Relaxed surfaces of InLuS2 (R-3m)

Miller indices refer to the conventional cell with roughly a = 3.9 Å, c = 22.4 Å. A slab's termination, or an adsorbate's site, needn't be the most stable one. Unless it was free, the lattice is the bulk crystal's, which may come from another functional.

A (0001) slab (4 In, 4 Lu and 8 S atoms), relaxed in r2SCAN+rVV10 with the first 6 atoms held:
16
Lattice="3.8608 0 0 0 6.6871 0 0 0 30.1838" pbc="T T F"
S 0 0 12.841
S 1.93 3.344 12.841
In 0 2.229 15.092
In 1.93 5.573 15.092
S 1.93 1.115 17.343
S 0 4.458 17.343
In 0 0.126 8.038
S 1.93 5.605 9.848
S 0 2.207 9.89
Lu 0 4.442 11.344
Lu 1.93 1.127 11.364
Lu 1.93 3.36 18.84
Lu 0 6.675 18.82
S 0 2.197 20.336
S 1.93 5.595 20.294
In 1.93 0.989 22.145

A (0001) slab (2 In, 2 Lu and 4 S atoms), relaxed in r2SCAN+rVV10 with the first 3 atoms held:
8
Lattice="3.8608 0 0 -1.9304 3.3435 0 0 0 27.9331" pbc="T T F"
In 0 0 12.841
S 0 2.229 15.092
Lu 1.93 1.115 16.577
S 0 0 8.061
Lu 0 2.229 9.317
S 1.93 1.115 11.032
S 0 0 18.151
In 0 2.229 20.19
